Relaxed structures: amorphous C85Si15 at 2.808 g/cm³

A learned potential made each cell by melting and quenching, and DFT then relaxed it at 0 K.

A cell of the glass, at a fixed density (C85Si15), relaxed in r2SCAN+rVV10:
100
Lattice="9.4833 0 0 0 9.4833 0 0 0 9.4833" pbc="T T T"
Si 0.439 7.816 0.099
C 5.404 5.937 0.34
C 3.236 3.575 0.522
C 4.346 8.114 0.556
C 6.865 8.454 0.559
C 4.642 3.687 0.651
C 2.046 8.284 0.709
C 5.614 8.742 1.019
Si 0.76 2.432 1.192
C 7.761 3.909 1.325
C 7.317 1.542 1.408
C 2.545 2.758 1.418
C 7.464 5.372 1.503
C 5.347 2.896 1.55
C 6.14 5.932 1.563
C 8.914 7.569 1.729
C 7.785 8.563 1.741
C 8.292 0.595 1.777
C 8.575 6.107 1.782
C 2.456 7.551 1.841
C 3.808 7.428 1.862
C 0.155 0.849 2.003
C 6.83 2.849 1.978
C 9.168 3.782 1.988
C 0.155 5.198 2.093
C 4.631 1.929 2.263
C 3.264 2.018 2.392
C 5.743 9.201 2.43
C 1.262 5.595 2.755
C 0.872 9.384 2.753
C 5.667 6.173 2.857
C 4.421 6.769 2.945
C 1.562 7.062 2.941
C 0.345 7.967 2.883
C 5.449 0.941 2.959
C 6.94 8.684 2.953
C 9.262 3.171 3.361
C 2.074 4.635 3.425
C 1.954 0.225 3.54
C 6.843 2.85 3.609
C 2.616 1.552 3.704
C 8.242 2.765 4.103
Si 1.464 3.056 4.098
C 3.139 5.018 4.122
C 6.229 5.49 4.134
C 6.075 1.499 4.203
C 6.025 3.987 4.188
C 3.573 6.454 4.154
C 2.316 7.308 4.243
C 7.435 9.001 4.249
C 2.6 8.758 4.353
Si 8.915 7.959 4.525
C 3.672 1.244 4.824
C 4.929 3.472 4.838
C 4.838 2.055 4.874
C 6.944 0.56 5.009
C 3.709 4.148 5.149
Si 7.87 5.925 5.06
C 3.528 9.341 5.224
C 5.579 6.115 5.375
C 4.316 6.529 5.426
Si 8.553 2.573 5.923
C 1.533 3.329 5.97
Si 1.724 6.96 6.043
C 2.939 3.679 6.199
C 8.48 4.497 6.186
Si 0.477 8.893 6.317
C 7.521 0.964 6.389
C 6.486 6.49 6.434
Si 0.777 4.931 6.54
C 3.897 8.604 6.51
C 3.589 7.079 6.626
C 0.733 2.357 6.888
C 5.297 8.747 7.031
C 6.216 7.71 7.15
C 8.299 9.273 7.099
C 1.256 0.914 7.257
C 6.564 1.482 7.516
C 3.558 3.729 7.545
Si 7.438 5.277 7.458
C 5.432 0.57 7.581
C 5.925 2.859 7.638
C 4.556 2.661 7.716
Si 2.891 0.215 7.832
C 4.279 1.313 7.76
C 4.029 6.442 7.947
C 4.067 4.979 8.16
C 8.6 6.391 8.347
Si 7.559 8.005 8.331
C 6.495 4.018 8.392
C 1.222 4.864 8.439
Si 9.379 0.386 8.494
Si 0.158 3.295 8.605
C 0.443 6.161 8.742
C 2.737 4.313 8.763
Si 7.552 1.678 9.136
C 5.26 4.639 9.139
C 7.786 3.54 9.235
C 4.605 6.898 9.189
C 3.076 8.776 9.445

A cell of the glass, at a fixed density (C85Si15), relaxed in r2SCAN+rVV10:
100
Lattice="9.4833 0 0 0 9.4833 0 0 0 9.4833" pbc="T T T"
C 5.482 3.701 0.031
C 3.17 4.554 0.097
C 8.085 6.844 0.149
C 0.602 4.421 0.257
C 8.898 2.222 0.387
C 1.841 6.501 0.378
C 7.725 9.449 0.519
C 6.604 3.088 0.594
C 8.904 0.897 0.744
C 0.547 2.984 0.691
C 4.217 3.864 0.682
C 1.999 5.027 0.819
C 4.601 7.401 0.926
C 0.646 0.224 0.993
C 8.315 8.129 1.042
C 3.254 0.312 1.096
C 1.854 0.966 1.102
C 5.83 6.769 1.062
C 0.32 8.333 1.095
C 4.618 1.061 1.219
Si 9.129 5.734 1.212
C 0.995 7.155 1.235
C 1.66 2.328 1.297
Si 6.351 0.544 1.803
C 3.937 3.184 1.783
C 6.432 2.408 1.911
C 4.893 2.186 2.201
C 4.041 7.771 2.217
C 2.557 3.025 2.283
C 3.363 8.94 2.32
C 1.912 4.52 2.354
C 6.182 6.59 2.555
C 6.224 5.18 2.941
Si 7.665 7.848 2.853
Si 9.383 4.585 3.084
Si 7.053 3.522 3.238
C 4.84 7.153 3.35
C 6.444 9.142 3.471
C 2.995 0.193 3.563
C 2.943 1.938 3.58
C 5.08 4.788 3.557
C 4.474 2.18 3.703
Si 2.279 5.641 3.772
C 5.253 3.43 4.066
C 4.182 5.851 4.086
C 8.943 8.249 4.228
C 5.264 8.347 4.224
Si 1.191 9.192 4.358
Si 0.018 6.51 4.596
C 4.15 9.393 4.688
C 4.869 1.244 4.781
C 2.189 2.226 4.846
C 1.13 1.359 5.172
Si 7.364 9.147 5.178
Si 8.252 3.61 5.334
C 1.923 4.661 5.439
C 5.458 3.394 5.502
C 2.744 3.489 5.469
C 5.911 7.911 5.599
C 5.648 1.871 5.723
C 4.161 5.539 5.699
Si 2.11 7.661 5.913
C 4.124 3.964 6.006
C 6.595 4.344 6.01
C 0.52 4.434 5.997
C 3.713 8.854 6.116
C 2.75 5.901 6.192
C 9.409 5.772 6.259
Si 5.946 6.113 6.291
C 6.786 1.266 6.491
C 8.012 2.282 6.664
C 4.868 8.197 6.656
Si 0.088 1.358 6.788
C 0.798 3.821 7.351
C 6.615 3.941 7.431
C 1.313 2.524 7.512
C 4.118 3.799 7.542
Si 2.64 0.024 7.641
C 2.511 1.881 7.745
C 2.629 5.834 7.658
C 9.235 5.834 7.671
C 1.46 7.995 7.662
C 8.833 9.369 7.712
C 6.496 0.717 7.879
C 3.8 2.355 7.89
C 7.647 3.14 7.888
C 0.007 8.172 7.905
C 4.998 7.609 7.982
C 6.096 6.739 8.096
C 5.471 3.995 8.162
C 3.236 4.752 8.244
C 0.277 4.634 8.307
C 8.863 6.97 8.372
C 7.564 0.103 8.467
C 2.039 6.821 8.457
Si 4.898 1.201 8.786
C 4.316 8.015 9.166
C 3.603 9.238 9.159
C 7.725 2.852 9.264
C 6.642 6.604 9.407

A cell of the glass, at a fixed density (C85Si15), relaxed in r2SCAN+rVV10:
100
Lattice="9.4833 0 0 0 9.4833 0 0 0 9.4833" pbc="T T T"
C 9.112 3.176 0.079
C 4.599 6.466 0.122
C 8.677 0.106 0.199
C 7.33 5.644 0.184
Si 2.488 1.495 0.41
C 3.166 5.867 0.443
Si 4.27 8.316 0.418
C 0.095 4.648 0.642
Si 5.479 3.884 0.755
C 5.913 5.846 0.806
C 1.6 9.157 0.877
C 8.355 5.469 1.091
C 6.177 0.174 1.199
C 8.389 1.018 1.235
C 8.788 2.377 1.306
C 4.83 0.126 1.627
C 0.753 4.438 1.942
C 2.902 5.707 2.01
C 8.548 6.531 2.037
C 7.336 0.532 2.122
C 2.575 2.277 2.137
C 6.14 6.595 2.161
Si 7.197 3.294 2.294
Si 3.633 3.872 2.304
C 7.427 7.367 2.283
C 0.402 6.808 2.41
C 1.529 9.025 2.417
Si 0.707 2.765 2.604
C 1.384 5.592 2.567
C 4.585 0.753 2.791
C 4.973 7.118 2.911
C 0.544 8.108 2.885
C 3.631 6.643 2.973
C 7.542 8.703 3.016
C 3.263 1.309 3.232
C 7.011 1.622 3.158
C 2.152 0.321 3.466
Si 6.464 5.435 3.723
C 5.766 0.94 3.755
C 8.943 8.594 3.834
C 5.248 7.936 4.071
C 6.375 8.917 4.109
Si 8.682 1.965 4.243
C 3.667 3.672 4.21
C 1.416 5.254 4.168
C 3.152 6.987 4.327
C 3.71 2.121 4.508
C 2.208 3.987 4.612
C 0.104 0.235 4.725
C 1.553 0.323 4.714
C 5.054 1.586 4.836
C 7.671 6.341 4.838
C 8.379 7.727 4.917
C 2.128 6.303 4.98
C 4.146 7.885 4.965
Si 9.163 5.081 5.11
Si 4.885 4.714 5.305
C 7.177 8.854 5.4
C 1.89 3.134 5.635
C 8.778 3.306 5.721
C 2.958 2.071 5.838
C 7.692 0.721 5.935
C 2.103 0.772 6.062
C 5.431 1.768 6.099
C 9.152 0.39 6.198
C 7.372 6.683 6.32
C 8.921 7.305 6.282
C 4.105 8.447 6.28
C 6.881 1.754 6.364
C 0.658 2.827 6.359
C 1.759 6.182 6.418
C 7.476 3.133 6.618
C 6.341 4.229 6.608
C 0.283 6.095 6.635
C 6.745 8.115 6.641
C 0.738 1.319 6.755
C 4.241 2.238 6.915
C 2.932 9.187 6.943
C 4.002 5.319 6.971
C 9.125 8.54 7.127
C 6.818 5.619 7.226
C 5.307 8.257 7.193
C 2.641 5.743 7.39
C 7.767 8.569 7.682
Si 4.831 3.804 7.785
Si 5.148 6.451 7.798
C 9.327 5.64 8
Si 3.904 0.894 8.141
C 2.093 8.585 8.077
C 0.704 8.569 8.174
Si 0.889 2.414 8.321
C 7.838 5.355 8.303
Si 7.587 3.426 8.511
C 5.191 9.113 8.474
C 2.234 5.642 8.857
C 7.599 9.128 8.876
C 0.775 5.388 8.993
C 2.59 8.636 9.428
C 6.328 9.365 9.354
C 0.413 9.05 9.476

A cell of the glass, at a fixed density (C85Si15), relaxed in r2SCAN+rVV10:
100
Lattice="9.4833 0 0 0 9.4833 0 0 0 9.4833" pbc="T T T"
C 6.5 3.27 -0.001
C 0.975 5.446 0.085
C 7.36 5.495 0.213
Si 0.848 8.918 0.171
C 4.503 1.852 0.279
C 2.309 0.616 0.56
C 6.657 8.698 0.636
Si 8.931 4.391 0.7
C 8.08 1.701 0.751
C 8.892 0.452 0.99
C 5.37 8.356 1.027
C 2.763 7.097 1.051
C 1.536 6.258 1.345
C 8.425 7.389 1.42
C 6.234 3.079 1.527
C 7.844 8.847 1.544
C 4.764 2.474 1.552
C 6.921 5.49 1.642
C 0.488 7.467 1.709
C 1.818 1.256 1.757
C 7.324 2.059 1.828
C 0.415 1.012 1.984
C 3.266 7.911 2.171
C 6.499 4.344 2.31
C 7.643 6.483 2.285
C 4.584 8.358 2.253
C 3.812 2.613 2.543
C 9.204 4.068 2.547
C 1.959 5.273 2.519
C 2.499 2.081 2.697
C 0.968 4.379 3.041
C 0.899 7.746 3.128
C 9.34 1.353 3.151
C 7.942 1.926 3.164
C 3.082 5.541 3.391
C 2.376 7.962 3.39
Si 7.14 8.894 3.357
C 6.971 4.255 3.648
C 5.181 8.642 3.579
C 8.28 3.39 3.656
C 7.568 6.542 3.652
C 4.145 3.297 3.771
C 7.065 1.104 4.035
C 1.905 2.376 4.127
C 3.863 4.596 4.142
C 2.952 6.794 4.223
C 0.761 1.355 4.304
C 0.165 7.624 4.269
C 1.151 3.82 4.439
C 7.012 5.511 4.355
C 8.165 7.681 4.384
Si 5.351 0.812 4.537
Si 2.085 0.04 4.675
C 4.406 2.407 4.931
C 9.198 3.326 4.992
Si 4.484 7.648 5.146
C 2.945 1.821 5.156
C 1.917 6.271 5.154
C 1.418 5.007 5.365
C 9.47 1.839 5.482
C 4.517 4.787 5.456
Si 7.772 1.072 5.634
C 0.933 7.303 5.631
C 6.723 5.758 5.816
C 4.978 3.493 5.941
C 5.173 6.037 6.04
Si 7.892 7.184 6.173
C 1.428 8.6 6.218
C 5.61 9.303 6.181
C 6.434 3.407 6.33
C 8.769 4.103 6.317
C 7.278 4.479 6.313
C 0.488 5.066 6.54
C 7.009 9.152 6.479
C 0.076 6.523 6.685
C 6.952 2.128 6.884
C 0.557 1.712 6.951
Si 2.538 1.844 7.009
Si 3.065 8.249 7.019
C 5.021 0.557 7.314
Si 0.272 9.402 7.483
Si 8.61 2.721 7.594
C 4.873 6.238 7.592
C 7.735 8.582 7.569
C 5.861 1.56 7.727
Si 3.962 3.621 7.717
C 3.629 0.409 7.861
Si 2.042 5.059 8.005
C 3.293 6.585 7.958
C 5.183 4.957 8.315
C 5.599 7.364 8.386
Si 0.146 6.85 8.557
C 6.984 7.93 8.781
C 5.504 2.304 8.871
C 6.295 4.684 9.015
C 3.473 0.915 9.32
C 8.064 2.891 9.321
C 7.954 6.878 9.413
C 3.48 7.088 9.374
C 4.764 7.685 9.408

A cell of the glass, at a fixed density (C85Si15), relaxed in r2SCAN+rVV10:
100
Lattice="9.4833 0 0 0 9.4833 0 0 0 9.4833" pbc="T T T"
Si 0.211 3.163 0.18
C 7.092 3.249 0.232
C 4.797 4.274 0.156
C 4.645 6.759 0.346
Si 7.357 0.592 0.443
C 4.613 9.263 0.435
Si 7.393 7.678 0.48
C 3.389 0.499 0.839
C 1.772 2.255 0.755
C 2.911 3.173 1.03
Si 9.206 6.243 1.097
C 2.263 7.146 1.099
C 3.434 6.459 1.224
C 7.449 4.068 1.308
C 5.744 7.23 1.355
C 8.936 4.393 1.477
C 5.281 8.624 1.574
C 1.46 1.202 1.738
C 4.808 4.379 1.698
C 2.672 0.47 2.015
C 3.879 3.246 1.994
C 0.217 0.784 2.059
C 7.41 1.375 2.152
C 1.15 6.995 2.155
C 3.81 5.513 2.322
C 8.701 1.756 2.417
C 6.392 4.351 2.374
C 6.293 1.857 2.834
C 5.845 6.786 2.831
Si 0.104 8.558 2.84
C 5.556 9.109 2.771
C 9.437 4.116 2.867
C 5.256 1.002 3.127
C 2.607 4.974 3.073
C 9.123 2.878 3.305
C 6.318 3.187 3.446
C 6.558 5.527 3.351
C 1.583 6.024 3.391
C 4.538 6.266 3.419
C 2.925 0.584 3.469
C 3.863 2.968 3.46
C 6.321 8.053 3.547
C 4.051 1.451 3.627
C 7.903 8.114 3.713
C 2.728 3.826 3.915
C 0.367 5.17 3.883
C 5.055 3.607 4.176
Si 8.178 6.186 4.167
C 5.289 5.18 4.321
C 3.704 7.129 4.301
C 0.813 9.219 4.419
C 2.374 6.742 4.548
C 2.026 0.437 4.565
C 7.211 2.89 4.641
C 8.631 2.875 4.653
C 5.803 8.267 4.942
C 7.996 8.931 4.97
C 2.171 3.716 5.173
C 0.847 4.502 5.261
C 4.484 7.859 5.264
C 9.292 9.287 5.411
C 5.069 3.06 5.645
C 6.742 9.104 5.595
C 6.461 2.6 5.74
C 9.289 3.502 5.688
C 2.403 0.928 5.877
C 1.996 6.649 5.902
Si 3.368 2.445 6.343
Si 5.008 4.916 6.273
C 0.997 5.646 6.272
Si 8.496 6.546 6.404
C 4.053 7.827 6.602
C 0.24 0.087 6.718
C 6.494 0.465 6.777
C 7.057 1.823 6.815
C 1.548 0.544 6.935
C 2.851 7.145 6.968
C 8.938 3.409 7.063
C 8.037 2.375 7.609
C 5.654 0.026 7.732
C 1.247 5.133 7.65
Si 6.692 7.261 7.699
C 4.975 8.205 7.695
Si 7.789 4.928 7.847
C 5.966 5.536 7.813
Si 3.162 5.149 7.951
C 0.332 4.053 8.055
C 1.884 0.294 8.374
C 3.615 2.32 8.437
Si 0.26 6.603 8.46
Si 0.033 9.053 8.463
Si 2.457 7.982 8.734
C 5.061 2.058 8.86
C 4.89 5.576 8.887
C 4.299 8.025 9.029
C 5.579 0.686 9.053
C 8.117 2.243 9.11
C 2.635 1.29 9.22
C 3.424 3.689 9.215
C 5.714 3.147 9.339
